Relaxed crystal structures

PdAuPb (Cmcm), relaxed in r2SCAN:
{"group": "Cmcm", "cell": {"a": 4.443, "b": 9.728, "c": 5.608}, "sites": [["Pd", "4c", 0, 0.396, 0.25], ["Au", "4a", 0, 0, 0], ["Pb", "4c", 0, 0.699, 0.25]]}

YPdAu (Cmcm), relaxed in r2SCAN:
{"group": "Cmcm", "cell": {"a": 4.44, "b": 9.405, "c": 5.807}, "sites": [["Y", "4c", 0, 0.3053, 0.25], ["Pd", "4c", 0, 0.6102, 0.25], ["Au", "4a", 0, 0, 0]]}
